Relaxed point defects in BaSr2Sc2O5Cu2Se2 (I4/mmm)

Each is one defect in a periodic cell, named by the atoms that it adds and removes. Nearby atoms may have rearranged, and its site needn't be the most stable one. Unless it was free, the lattice is the bulk crystal's, which may come from another functional.

Sr in place of one O atom (Ba9Cu18O44Sc18Se18Sr19, charge +4), loosely relaxed in r2SCAN:
126
Lattice="12.3779 0 0 0 12.3779 0 6.1889 6.1889 13.3715" pbc="T T T"
O 3.973 -0.001 0
O 8.826 -0.001 -0.001
Ba 2.103 2.147 0.001
Ba 6.144 2.071 0
Ba 10.069 2.617 0.002
O 4.119 4.084 0.002
O 0.007 4.253 0
O 8.135 4.292 0
Ba 2.049 6.191 0
Ba 10.355 6.191 0.002
O 8.136 8.087 -0.001
Ba 10.068 9.758 0.001
Ba 6.144 10.305 -0.001
O 12.323 1.861 1.807
O 12.323 10.519 1.81
Sc 4.117 4.129 2.022
Sc 12.394 4.12 2.001
Sc 4.117 8.251 2.018
Sc 12.394 8.261 1.999
Sc 4.132 12.378 2.002
Sc 8.34 12.379 1.968
Sc 8.166 4.201 2.062
Sc 8.166 8.181 2.06
O 6.236 12.378 2.094
O 8.252 2.093 2.217
O 10.306 4.137 2.245
O 10.305 8.24 2.245
O 8.254 10.288 2.219
O 4.155 2.059 2.311
O 2.045 4.051 2.308
O 6.155 4.151 2.333
O 4.072 6.191 2.272
O 12.407 6.19 2.26
O 6.155 8.23 2.333
O 2.045 8.327 2.306
O 4.154 10.321 2.311
O 8.225 6.191 2.429
O 10.357 12.379 2.444
O 2.093 12.38 2.491
Sc 12.472 12.379 2.65
Sr 6.208 2.047 3.75
Sr 6.207 10.334 3.75
Sr 10.214 2.117 3.804
Sr 2.061 6.191 3.781
Sr 10.328 6.189 3.783
Sr 10.217 10.261 3.803
Sr 2.228 2.11 3.909
Sr 6.135 6.19 3.871
Sr 2.225 10.27 3.905
Se 12.389 4.107 5.133
Se 12.386 8.274 5.132
Se 8.226 12.377 5.219
Se 4.123 4.137 5.308
Se 8.253 4.113 5.287
Se 4.122 8.252 5.31
Se 8.253 8.258 5.288
Se 4.213 12.379 5.271
Se 12.406 12.384 5.321
Cu 6.19 3.967 6.643
Cu 10.423 4.18 6.643
Cu 12.434 6.191 6.644
Cu 10.419 8.2 6.644
Cu 6.19 8.402 6.646
Cu 14.356 4.184 6.69
Cu 4.048 6.198 6.694
Cu 8.345 6.185 6.658
Cu 14.347 8.198 6.689
Cu 12.378 10.165 6.726
Cu 4.229 10.368 6.724
Cu 8.156 10.374 6.688
Cu 6.238 12.375 6.726
Cu 10.241 12.38 6.675
Cu 14.545 12.378 6.721
Cu 4.227 14.396 6.718
Cu 8.15 14.379 6.693
Cu 12.38 14.598 6.728
Se 6.209 6.186 8.053
Se 10.405 6.186 8.094
Se 10.311 10.319 8.06
Se 14.44 10.31 8.088
Se 10.312 14.437 8.06
Se 14.444 14.451 8.088
Se 14.415 6.192 8.155
Se 6.193 10.291 8.241
Se 6.19 14.461 8.241
Sr 8.417 8.296 9.464
Sr 12.323 12.377 9.502
Sr 8.415 16.457 9.461
Sr 12.398 8.233 9.621
Sr 16.402 8.306 9.569
Sr 8.247 12.376 9.591
Sr 16.515 12.378 9.587
Sr 12.399 16.52 9.618
Sr 16.402 16.451 9.564
Sc 6.286 6.189 10.721
O 8.285 6.188 10.874
O 16.545 6.188 10.923
O 14.413 12.376 10.944
O 12.342 10.338 11.039
O 12.342 14.416 11.037
O 10.344 8.246 11.06
O 8.233 10.238 11.064
O 16.494 10.326 11.127
O 6.213 12.378 11.113
O 10.257 12.376 11.098
O 16.493 14.432 11.124
O 8.232 14.517 11.062
O 10.343 16.508 11.058
O 14.44 8.279 11.153
O 14.44 16.474 11.152
O 12.424 6.188 11.277
Sc 14.352 10.386 11.311
Sc 10.304 14.438 11.349
Sc 14.352 14.367 11.309
Sc 10.321 6.189 11.37
Sc 14.528 6.188 11.402
Sc 6.205 10.308 11.372
Sc 10.304 10.316 11.354
Sc 6.204 14.448 11.369
O 6.131 8.044 11.57
O 6.131 16.712 11.57
Sr 17.552 6.194 13.369
Ba 12.288 12.38 13.37
O 6.196 14.316 13.37
O 10.307 14.484 13.369
Ba 8.293 16.419 13.37

Sr in place of one O atom (Ba9Cu18O44Sc18Se18Sr19, charge +3, atomic moments summing to 0.4 μB), loosely relaxed in r2SCAN:
126
Lattice="12.3779 0 0 0 12.3779 0 6.1889 6.1889 13.3715" pbc="T T T"
O 4.033 0.013 0.001
O 8.613 0.008 0.003
Ba 2.066 2.085 0.001
Ba 6.158 2.056 0.002
Ba 10.015 2.82 0.002
O 4.141 4.081 0.001
O 8.073 4.343 0.001
O 12.369 4.266 0
Ba 2.064 6.199 0.001
Ba 6.102 6.207 0
O 8.17 8.138 0.001
O 4.15 8.266 0
Ba 10.103 9.855 -0.001
Ba 2.107 10.26 0.002
Ba 6.155 10.312 0
O 12.284 1.939 1.911
Sc 4.118 4.117 2.015
Sc 12.4 4.127 2.008
Sc 4.127 8.243 2.013
Sc 12.417 8.248 2.035
Sc 4.143 12.378 2.014
Sc 8.308 12.374 1.996
Sc 8.14 4.22 2.094
Sc 8.179 8.199 2.059
O 8.262 2.101 2.223
O 10.305 8.225 2.211
O 8.255 10.288 2.227
O 6.231 12.378 2.158
O 4.159 2.057 2.321
O 2.051 4.062 2.305
O 10.289 4.176 2.251
O 4.102 6.176 2.269
O 12.406 6.182 2.278
O 2.078 8.249 2.292
O 6.164 8.239 2.334
O 4.143 10.316 2.283
O 12.422 10.32 2.343
O 10.381 12.313 2.323
O 6.15 4.14 2.366
O 8.21 6.203 2.434
O 2.118 12.395 2.475
Sc 12.512 12.326 2.56
Sr 10.265 2.101 3.744
Sr 6.201 2.051 3.781
Sr 2.079 6.178 3.787
Sr 10.328 6.191 3.789
Sr 10.273 10.244 3.798
Sr 6.199 10.324 3.762
Sr 2.204 2.111 3.89
Sr 6.127 6.2 3.869
Sr 2.173 10.236 3.87
Se 12.392 4.097 5.156
Se 12.393 8.238 5.203
Se 8.248 12.373 5.193
Se 4.118 4.143 5.32
Se 8.25 4.115 5.271
Se 4.132 8.251 5.292
Se 8.248 8.255 5.264
Se 4.195 12.365 5.267
Se 12.4 12.403 5.287
Cu 10.399 4.126 6.633
Cu 12.432 6.178 6.643
Cu 6.193 4.044 6.68
Cu 14.363 4.161 6.717
Cu 4.049 6.216 6.714
Cu 8.321 6.187 6.668
Cu 10.368 8.197 6.65
Cu 14.415 8.207 6.705
Cu 6.186 8.332 6.674
Cu 12.382 10.235 6.692
Cu 4.209 10.346 6.727
Cu 8.171 10.349 6.655
Cu 6.242 12.369 6.721
Cu 10.244 12.391 6.662
Cu 14.521 12.378 6.703
Cu 4.159 14.402 6.707
Cu 8.211 14.391 6.667
Cu 12.372 14.522 6.7
Se 6.204 6.212 8.088
Se 10.384 6.158 8.089
Se 10.308 10.318 8.05
Se 14.443 10.311 8.1
Se 10.315 14.429 8.079
Se 14.432 14.444 8.108
Se 14.431 6.189 8.181
Se 6.2 10.286 8.212
Se 6.195 14.424 8.167
Sr 8.397 8.295 9.479
Sr 12.314 12.385 9.504
Sr 8.36 16.422 9.502
Sr 12.39 8.233 9.59
Sr 16.449 8.288 9.628
Sr 8.264 12.363 9.586
Sr 16.513 12.381 9.582
Sr 16.46 16.435 9.573
Sr 12.385 16.508 9.607
Sc 6.323 6.137 10.812
O 8.307 6.206 10.896
O 14.396 12.391 10.941
O 12.339 10.327 11.005
O 12.351 14.426 11.038
O 6.229 16.507 11.025
O 16.567 6.123 11.05
O 10.349 8.243 11.051
O 14.447 8.286 11.15
O 8.239 10.247 11.067
O 16.476 10.364 11.119
O 6.213 12.367 11.094
O 10.287 12.362 11.103
O 8.265 14.437 11.078
O 10.328 16.502 11.088
O 14.439 16.475 11.144
O 12.419 6.184 11.215
O 16.491 14.415 11.16
Sc 14.328 10.407 11.279
Sc 6.226 14.435 11.332
Sc 14.366 14.388 11.313
Sc 10.332 6.187 11.36
Sc 14.494 6.182 11.382
Sc 6.21 10.312 11.363
Sc 10.307 10.304 11.358
Sc 10.314 14.431 11.358
O 6.089 8.123 11.469
Sr 17.334 6.486 13.37
Ba 16.555 12.464 13.37
O 6.203 14.458 13.37

Sr in place of one O atom (Ba9Cu18O44Sc18Se18Sr19, charge +1, atomic moments summing to 0.7 μB), loosely relaxed in r2SCAN:
126
Lattice="12.3779 0 0 0 12.3779 0 6.1889 6.1889 13.3715" pbc="T T T"
O 4.081 0.007 0.001
Sr 11.017 0.52 0.002
Ba 2.039 2.042 0
Ba 6.154 2.05 0.001
O 4.175 4.099 0.001
O 12.344 4.262 -0.001
O 7.962 4.394 0
Ba 2.073 6.184 0.001
O 4.153 8.251 0
Ba 2.097 10.283 0.006
Ba 6.188 10.332 -0.001
O 8.466 12.324 0.003
Sc 4.117 4.114 2.016
Sc 12.39 4.127 2.016
Sc 4.131 8.249 2.01
Sc 8.199 8.228 2.044
Sc 12.428 8.233 2.043
Sc 4.148 12.367 2.017
Sc 8.303 12.377 2.007
O 12.346 1.99 2.067
Sc 8.121 4.235 2.113
O 8.251 2.114 2.212
O 10.314 8.224 2.2
O 6.226 12.379 2.214
O 4.149 2.053 2.311
O 2.057 4.092 2.29
O 10.288 4.2 2.29
O 4.115 6.179 2.275
O 12.406 6.182 2.312
O 2.091 8.229 2.303
O 6.173 8.245 2.326
O 4.156 10.308 2.291
O 8.252 10.294 2.265
O 10.36 12.291 2.349
O 6.14 4.139 2.413
O 8.209 6.223 2.438
Sc 12.51 12.25 2.37
O 2.138 12.352 2.441
O 12.437 10.233 2.481
Sr 10.31 2.072 3.708
Sr 6.192 2.042 3.795
Sr 2.125 2.072 3.819
Sr 2.084 6.172 3.797
Sr 10.327 6.197 3.804
Sr 6.202 10.322 3.776
Sr 10.298 10.251 3.814
Sr 6.128 6.214 3.87
Sr 2.157 10.243 3.877
Se 12.397 4.08 5.183
Se 8.278 12.375 5.201
Se 4.107 4.128 5.291
Se 8.257 4.107 5.253
Se 4.131 8.25 5.281
Se 12.402 8.21 5.256
Se 8.26 8.265 5.254
Se 4.174 12.357 5.279
Se 12.402 12.37 5.279
Cu 10.391 4.115 6.627
Cu 8.269 6.188 6.65
Cu 6.191 4.064 6.677
Cu 14.386 4.157 6.702
Cu 12.441 6.14 6.665
Cu 4.115 6.205 6.723
Cu 10.347 8.219 6.683
Cu 14.447 8.2 6.729
Cu 6.197 8.285 6.691
Cu 4.185 10.319 6.731
Cu 8.185 10.347 6.664
Cu 12.375 10.255 6.706
Cu 6.261 12.329 6.688
Cu 10.321 12.38 6.662
Cu 14.46 12.376 6.722
Cu 4.152 14.414 6.686
Cu 8.246 14.393 6.657
Cu 12.372 14.441 6.68
Se 6.209 6.193 8.087
Se 10.361 6.159 8.082
Se 10.289 10.308 8.085
Se 14.443 10.299 8.125
Se 6.204 14.392 8.119
Se 10.317 14.435 8.094
Se 14.444 14.456 8.115
Se 14.451 6.184 8.175
Se 6.197 10.281 8.187
Sr 12.315 12.402 9.504
Sr 8.344 16.433 9.493
Sr 12.378 8.227 9.577
Sr 8.314 8.258 9.551
Sr 8.269 12.36 9.578
Sr 16.515 12.387 9.565
Sr 16.483 16.442 9.554
Sr 12.389 16.509 9.593
Sr 16.497 8.255 9.663
O 8.326 6.165 10.931
O 14.398 12.411 10.936
O 6.244 16.42 10.879
Sc 6.319 6.058 11.003
O 16.546 6.099 11.025
O 12.328 10.327 10.959
O 12.359 14.433 11.046
O 10.336 8.241 11.062
O 8.244 10.278 11.083
O 16.478 10.388 11.076
O 6.214 12.369 11.063
O 10.3 12.366 11.098
O 8.277 14.419 11.067
O 10.343 16.496 11.079
O 14.435 16.483 11.107
O 12.412 6.191 11.16
O 14.44 8.299 11.159
O 16.501 14.415 11.168
O 6.151 8.175 11.312
Sc 14.31 10.424 11.253
Sc 6.238 14.423 11.324
Sc 14.386 14.419 11.324
Sc 10.336 6.177 11.357
Sc 14.491 6.188 11.368
Sc 6.201 10.313 11.354
Sc 10.305 10.302 11.356
Sc 10.316 14.439 11.361
Ba 16.106 9.159 13.366
Ba 12.284 12.433 13.369
Ba 16.555 12.533 13.368
O 6.226 14.444 13.37
O 14.382 14.366 13.37
Ba 16.397 16.165 13.369

Sr in place of one Se atom (Ba9Cu18O45Sc18Se17Sr19, charge +2), loosely relaxed in r2SCAN:
126
Lattice="12.3779 0 0 0 12.3779 0 6.1889 6.1889 13.3715" pbc="T T T"
O 12.379 4.039 0.024
O 12.378 8.33 0.023
O 4.045 12.376 0.023
O 8.335 12.375 0.024
Sc 12.38 12.375 1.804
Sc 12.38 4.095 2.031
Sc 4.156 4.155 1.969
Sc 8.227 4.155 1.968
Sc 4.153 8.23 1.973
Sc 8.23 8.229 1.972
Sc 12.38 8.279 2.029
Sc 4.099 12.376 2.03
Sc 8.283 12.376 2.032
O 4.14 2.069 2.267
O 8.244 2.07 2.265
O 2.071 4.134 2.266
O 6.192 4.126 2.28
O 10.311 4.133 2.267
O 4.126 6.192 2.279
O 8.256 6.191 2.281
O 12.381 6.187 2.28
O 2.069 8.243 2.274
O 10.312 8.245 2.271
O 6.191 8.256 2.28
O 4.136 10.311 2.274
O 8.25 10.311 2.27
O 6.192 12.376 2.28
O 12.38 1.982 2.543
O 12.377 10.395 2.526
O 1.985 12.381 2.531
O 10.397 12.379 2.535
Sr 6.191 2.063 3.78
Sr 2.23 2.225 3.781
Sr 10.152 2.223 3.782
Sr 2.064 6.187 3.782
Sr 6.189 6.189 3.782
Sr 10.318 6.189 3.779
Sr 2.215 10.164 3.785
Sr 10.164 10.162 3.79
Sr 6.192 10.318 3.782
Sr 12.373 12.412 4.511
Se 12.394 4.026 5.305
Se 4.144 4.148 5.269
Se 8.236 4.143 5.274
Se 4.14 8.239 5.264
Se 8.234 8.235 5.265
Se 12.379 8.341 5.303
Se 4.032 12.391 5.303
Se 8.338 12.38 5.303
Cu 6.193 4.128 6.712
Cu 10.334 4.216 6.684
Cu 14.451 4.185 6.711
Cu 4.131 6.202 6.71
Cu 8.247 6.197 6.711
Cu 12.38 6.19 6.675
Cu 6.188 8.24 6.703
Cu 10.314 8.161 6.695
Cu 14.441 8.154 6.702
Cu 4.208 10.328 6.686
Cu 8.172 10.316 6.697
Cu 6.187 12.374 6.678
Cu 8.148 14.437 6.699
Cu 4.202 14.453 6.702
Cu 12.383 10.582 6.794
Cu 10.556 12.383 6.801
Cu 14.187 12.375 6.811
Cu 12.371 14.194 6.815
Se 6.187 6.188 8.144
Se 10.287 10.281 8.132
Se 14.478 10.276 8.134
Se 10.273 14.479 8.134
Se 14.469 14.464 8.146
Se 10.323 6.185 8.165
Se 14.434 6.177 8.167
Se 6.186 10.317 8.158
Se 6.181 14.429 8.17
Sr 12.375 8.244 9.596
Sr 8.255 8.253 9.561
Sr 16.5 8.251 9.561
Sr 8.245 12.374 9.596
Sr 12.378 12.377 9.587
Sr 16.507 12.374 9.595
Sr 8.252 16.497 9.559
Sr 12.376 16.503 9.599
Sr 16.5 16.496 9.564
O 8.255 6.186 11.059
O 12.378 6.186 11.142
O 16.499 6.186 11.056
O 10.302 8.247 11.103
O 14.449 8.246 11.102
O 6.188 8.254 11.054
O 8.248 10.302 11.102
O 12.376 10.312 11.057
O 16.505 10.302 11.101
O 6.186 12.374 11.142
O 10.311 12.375 11.06
O 14.441 12.375 11.061
O 8.247 14.448 11.101
O 12.376 14.44 11.066
O 16.505 14.448 11.101
O 6.188 16.498 11.06
O 10.301 16.503 11.102
O 14.449 16.504 11.101
Sc 6.188 6.188 11.253
Sc 10.322 10.32 11.326
Sc 14.431 10.32 11.324
Sc 10.32 14.43 11.327
Sc 14.433 14.431 11.327
Sc 10.31 6.186 11.362
Sc 14.445 6.186 11.362
Sc 6.188 10.307 11.363
Sc 6.188 14.442 11.361
O 6.187 6.191 13.271
Ba 8.301 8.297 13.262
Ba 16.458 8.298 13.258
O 10.328 10.328 13.345
O 14.427 10.327 13.343
Ba 12.379 12.379 13.305
O 10.324 14.429 13.347
O 14.43 14.429 13.347
Ba 8.299 16.454 13.265
Ba 16.458 16.453 13.259
Ba 12.377 8.236 13.363
Ba 8.237 12.378 13.364
Ba 16.519 12.376 13.366
Ba 12.376 16.516 13.365

Sr in place of one Se atom (Ba9Cu18O45Sc18Se17Sr19, charge +4), loosely relaxed in r2SCAN:
126
Lattice="12.3779 0 0 0 12.3779 0 6.1889 6.1889 13.3715" pbc="T T T"
Ba 6.191 2.037 0.016
O 12.378 4.045 0.005
Ba 2.037 6.187 0.016
Ba 6.188 6.188 0.031
Ba 10.343 6.186 0.008
O 12.379 8.33 0.007
Ba 6.191 10.341 0.011
O 4.047 12.377 0.005
O 8.333 12.377 0.005
O 12.378 12.379 0.019
Sc 4.141 4.138 1.975
Sc 8.241 4.138 1.974
Sc 12.38 4.111 2.006
Sc 4.141 8.239 1.975
Sc 8.241 8.24 1.975
Sc 12.38 8.265 2.007
Sc 4.113 12.377 2.007
Sc 8.267 12.378 2.006
Sc 12.379 12.378 2.003
O 4.134 2.07 2.245
O 8.25 2.07 2.244
O 2.072 4.13 2.246
O 10.309 4.133 2.244
O 12.379 6.189 2.221
O 2.072 8.249 2.245
O 10.31 8.246 2.242
O 4.133 10.308 2.246
O 8.251 10.308 2.244
O 6.19 12.375 2.221
O 6.191 4.137 2.264
O 4.141 6.189 2.263
O 8.244 6.189 2.261
O 6.191 8.241 2.261
O 12.378 2.035 2.466
O 12.379 10.342 2.465
O 2.036 12.375 2.466
O 10.344 12.375 2.469
Sr 6.192 2.1 3.714
Sr 2.159 2.156 3.72
Sr 10.221 2.158 3.72
Sr 2.102 6.191 3.713
Sr 10.277 6.191 3.717
Sr 2.157 10.22 3.724
Sr 10.223 10.218 3.723
Sr 6.192 10.275 3.716
Sr 6.192 6.191 3.771
Se 12.376 4.248 5.076
Se 12.376 8.137 5.078
Se 4.247 12.375 5.079
Se 8.137 12.376 5.078
Se 4.137 4.136 5.235
Se 8.243 4.135 5.232
Se 4.136 8.242 5.234
Se 8.242 8.241 5.227
Sr 12.367 12.376 6.335
Cu 10.252 4.31 6.636
Cu 14.502 4.308 6.633
Cu 10.244 8.081 6.637
Cu 14.501 8.081 6.633
Cu 8.082 10.245 6.637
Cu 4.308 10.252 6.635
Cu 4.306 14.499 6.632
Cu 8.08 14.501 6.634
Cu 6.193 4.15 6.685
Cu 4.151 6.192 6.685
Cu 8.222 6.192 6.681
Cu 12.375 6.194 6.69
Cu 6.192 8.222 6.682
Cu 6.195 12.372 6.691
Cu 12.366 9.497 6.898
Cu 9.495 12.371 6.901
Cu 15.251 12.368 6.887
Cu 12.367 15.259 6.887
Se 14.361 10.388 7.948
Se 14.364 14.367 7.933
Se 10.383 10.385 7.959
Se 10.386 14.367 7.951
Se 6.188 6.187 8.121
Se 10.327 6.192 8.158
Se 14.422 6.194 8.158
Se 6.192 10.327 8.157
Se 6.192 14.421 8.158
Sr 8.24 8.239 9.584
Sr 16.514 8.238 9.582
Sr 8.239 16.514 9.585
Sr 16.515 16.515 9.583
Sr 12.376 8.203 9.694
Sr 8.204 12.375 9.696
Sr 16.549 12.376 9.694
Sr 12.376 16.551 9.694
Sr 12.375 12.376 9.774
O 8.244 6.189 11.07
O 16.512 6.19 11.07
O 6.188 8.243 11.069
O 10.299 8.252 11.06
O 14.453 8.252 11.058
O 8.252 10.299 11.06
O 12.377 10.298 11.066
O 16.501 10.299 11.055
O 10.297 12.377 11.068
O 14.454 12.378 11.065
O 8.252 14.452 11.059
O 12.378 14.456 11.066
O 16.502 14.455 11.058
O 6.188 16.51 11.071
O 10.3 16.501 11.057
O 14.454 16.502 11.058
O 12.378 6.189 11.17
O 6.188 12.377 11.168
Sc 6.189 6.188 11.361
Sc 10.288 6.187 11.373
Sc 14.468 6.188 11.374
Sc 6.187 10.288 11.373
Sc 10.311 10.311 11.369
Sc 14.444 10.311 11.368
Sc 10.311 14.444 11.369
Sc 14.445 14.444 11.369
Sc 6.188 14.467 11.374
Ba 8.271 8.271 13.335
Ba 16.485 8.271 13.334
Ba 8.269 16.485 13.332
Ba 16.488 16.487 13.332
O 10.321 10.319 13.353
O 14.436 10.32 13.352
O 10.32 14.437 13.353
O 14.437 14.434 13.353

Sr in place of one Se atom (Ba9Cu18O45Sc18Se17Sr19, charge -2), loosely relaxed in r2SCAN:
126
Lattice="12.3779 0 0 0 12.3779 0 6.1889 6.1889 13.3715" pbc="T T T"
O 4.141 4.146 0.001
O 8.226 4.141 0.006
O 12.359 4.086 0.007
O 8.225 8.236 0.004
O 12.357 8.291 0.002
O 4.114 12.376 0.007
O 8.323 12.378 0.045
Sc 12.359 12.379 1.8
Sc 12.352 4.14 2
Sc 4.139 4.152 1.994
Sc 8.196 4.167 1.984
Sc 4.139 8.228 1.992
Sc 8.197 8.214 1.982
Sc 12.353 8.24 1.994
Sc 4.146 12.377 2.002
Sc 8.279 12.376 2.053
O 4.152 2.067 2.233
O 2.044 4.162 2.217
O 10.277 4.169 2.246
O 2.045 8.215 2.216
O 10.279 8.209 2.247
O 4.153 10.311 2.235
O 8.231 2.086 2.274
O 6.17 4.134 2.315
O 4.115 6.19 2.315
O 8.205 6.19 2.319
O 12.358 6.191 2.257
O 6.17 8.245 2.314
O 8.233 10.292 2.276
O 2.011 12.383 2.262
O 6.207 12.378 2.261
O 12.317 2.024 2.379
O 12.315 10.356 2.379
O 10.357 12.381 2.424
Sr 2.117 2.14 3.627
Sr 2.112 10.242 3.619
Sr 6.18 2.049 3.831
Sr 10.152 2.296 3.75
Sr 2.033 6.191 3.804
Sr 6.158 6.19 3.821
Sr 10.284 6.189 3.794
Sr 10.156 10.087 3.752
Sr 6.18 10.329 3.832
Sr 11.943 12.385 4.556
Se 8.549 12.376 5.231
Se 4.11 4.103 5.31
Se 8.208 4.139 5.308
Se 12.274 4.118 5.268
Se 8.203 8.241 5.289
Se 4.105 8.276 5.314
Se 12.27 8.252 5.263
Se 4.489 12.384 5.42
Cu 14.308 12.387 5.924
Cu 3.206 10.405 6.326
Cu 3.215 14.355 6.339
Cu 12.972 10.538 6.473
Cu 12.976 14.222 6.485
Cu 14.315 4.131 6.693
Cu 4.151 6.19 6.687
Cu 8.309 6.202 6.726
Cu 12.37 6.189 6.66
Cu 14.297 8.261 6.708
Cu 6.563 12.376 6.704
Cu 6.141 4.086 6.754
Cu 10.282 4.09 6.76
Cu 6.139 8.275 6.751
Cu 10.275 8.282 6.75
Cu 8.277 10.378 6.758
Cu 8.272 14.356 6.765
Cu 11.109 12.371 7.102
Se 6.215 6.186 8.149
Se 14.432 6.188 8.125
Se 10.33 6.19 8.183
Se 6.242 10.304 8.185
Se 6.241 14.444 8.192
Se 10.259 10.259 8.267
Se 10.266 14.484 8.261
Se 14.455 10.206 8.483
Se 14.459 14.551 8.487
Sr 16.506 12.375 9.489
Sr 8.254 8.276 9.577
Sr 12.37 8.254 9.606
Sr 16.505 8.262 9.557
Sr 8.272 12.374 9.584
Sr 12.457 12.376 9.587
Sr 8.257 16.474 9.568
Sr 12.372 16.501 9.607
Sr 16.505 16.489 9.556
O 16.497 6.185 11.029
O 8.255 6.185 11.086
O 12.382 6.189 11.119
O 6.191 8.251 11.07
O 6.181 12.374 11.097
O 10.328 12.376 11.104
O 6.193 16.5 11.072
Sc 6.182 6.188 11.249
O 10.305 8.245 11.152
O 14.45 8.232 11.218
O 8.252 10.311 11.203
O 12.376 10.304 11.159
O 16.517 10.302 11.16
O 14.465 12.376 11.175
O 8.252 14.442 11.203
O 12.376 14.448 11.154
O 16.517 14.451 11.16
O 10.305 16.509 11.154
O 14.45 16.522 11.221
Sc 6.191 10.316 11.341
Sc 10.322 10.322 11.332
Sc 14.444 10.308 11.331
Sc 6.192 14.434 11.335
Sc 10.322 14.431 11.329
Sc 14.444 14.444 11.329
Sc 10.316 6.189 11.359
Sc 14.45 6.188 11.389
Ba 8.291 8.29 13.249
O 6.138 6.186 13.255
Ba 16.462 8.301 13.284
Ba 8.245 12.379 13.345
Ba 12.371 12.378 13.29
Ba 16.488 12.377 13.309
Ba 8.286 16.465 13.255
Ba 16.463 16.453 13.288
Ba 12.386 8.256 13.366
O 10.331 14.421 13.37
Ba 12.386 16.499 13.366

Sr in place of one Se atom (Ba9Cu18O45Sc18Se17Sr19, charge -4, atomic moments summing to 1 μB), loosely relaxed in r2SCAN:
126
Lattice="12.3779 0 0 0 12.3779 0 6.1889 6.1889 13.3715" pbc="T T T"
O 12.348 4.202 -0.001
Ba 2.054 6.185 0.044
O 12.349 8.221 0.009
O 4.104 4.146 0.059
O 4.118 8.275 0.072
Sc 8.213 12.403 1.905
O 10.306 12.401 1.948
Sc 12.358 12.412 1.949
O 8.216 2.126 2.014
Sc 4.109 4.15 2.039
Sc 8.222 4.181 1.964
Sc 12.347 4.173 1.982
Sc 8.214 8.24 1.981
Sc 12.353 8.24 2.005
Sc 4.123 12.384 1.977
O 12.356 2.111 2.111
Sc 4.112 8.271 2.072
O 8.191 10.305 2.099
O 6.154 12.401 2.147
O 10.285 4.196 2.235
O 10.282 8.22 2.231
O 12.372 10.323 2.192
O 4.128 2.074 2.282
O 2.038 4.183 2.282
O 6.168 4.176 2.289
O 4.104 6.209 2.346
O 8.209 6.213 2.297
O 12.365 6.208 2.302
O 2.04 8.252 2.287
O 6.167 8.255 2.333
O 4.134 10.34 2.344
O 2.059 12.401 2.251
Sr 10.24 2.095 3.539
Sr 10.268 10.353 3.495
Sr 2.034 2.082 3.616
Sr 6.231 2.097 3.685
Sr 2.01 10.381 3.679
Sr 2.012 6.206 3.839
Sr 6.197 6.207 3.821
Sr 10.262 6.209 3.806
Sr 6.244 10.337 3.795
Se 8.307 12.525 4.599
Se 12.313 4.046 5.2
Se 8.274 4.095 5.207
Se 4.12 4.168 5.261
Se 12.288 8.068 5.288
Se 8.184 8.233 5.307
Se 4.048 8.258 5.269
Se 4.512 12.381 5.387
Cu 12.106 10.499 5.959
Cu 10.055 11.639 5.988
Sr 12.146 13.589 6.323
Cu 14.257 8.941 6.379
Cu 10.049 9.242 6.392
Cu 14.203 11.405 6.436
Cu 15.052 13.572 6.353
Cu 4.823 14.632 6.5
Cu 14.401 3.813 6.616
Cu 6.371 4.229 6.711
Cu 10.299 4.161 6.723
Cu 8.285 6.108 6.659
Cu 4.15 6.231 6.725
Cu 6.097 8.224 6.695
Cu 4.136 10.291 6.722
Cu 12.31 6.035 6.752
Cu 6.469 12.54 6.844
Cu 8.701 13.302 7.051
Cu 8.188 10.906 7.311
Se 14.423 6.086 8.09
Se 6.172 6.17 8.175
Se 10.276 6.185 8.175
Se 6.072 10.121 8.307
Se 10.245 14.575 8.322
Se 14.339 14.474 8.412
Se 6.22 14.566 8.35
Se 14.514 10.213 8.494
Se 10.262 10.209 8.615
Sr 12.35 8.223 9.547
Sr 8.225 8.239 9.592
Sr 16.466 8.192 9.612
Sr 16.49 12.38 9.565
Sr 8.253 16.501 9.613
Sr 12.329 16.497 9.603
Sr 16.458 16.481 9.578
Sr 12.316 12.313 9.68
Sr 8.245 12.385 9.782
O 12.335 6.182 11.038
O 8.231 6.176 11.06
O 16.476 6.155 11.09
O 6.13 12.375 11.101
O 14.413 12.371 11.085
O 6.156 16.494 11.142
O 14.401 16.484 11.149
O 6.153 8.23 11.167
O 14.411 8.231 11.154
O 12.352 10.294 11.204
O 16.48 10.298 11.205
O 10.302 12.382 11.249
O 12.336 14.423 11.164
O 16.47 14.439 11.165
O 8.225 14.461 11.228
O 10.292 16.494 11.184
Sc 6.175 6.171 11.335
Sc 14.391 6.169 11.295
O 10.281 8.214 11.268
O 8.205 10.289 11.257
Sc 14.424 10.311 11.344
Sc 14.401 14.422 11.348
Sc 10.287 6.174 11.36
Sc 6.144 10.306 11.359
Sc 10.281 10.278 11.387
Sc 6.15 14.438 11.367
Sc 10.296 14.45 11.425
O 6.255 6.17 13.314
O 14.36 6.17 13.264
Ba 16.467 8.243 13.3
Ba 8.212 8.268 13.33
Ba 12.369 8.263 13.308
Ba 16.475 12.382 13.328
Ba 16.462 16.527 13.286
O 14.401 10.422 13.357
Ba 12.33 12.369 13.367
O 14.382 14.381 13.366
Ba 8.208 16.491 13.356
Ba 12.372 16.505 13.367
O 10.265 18.521 13.368
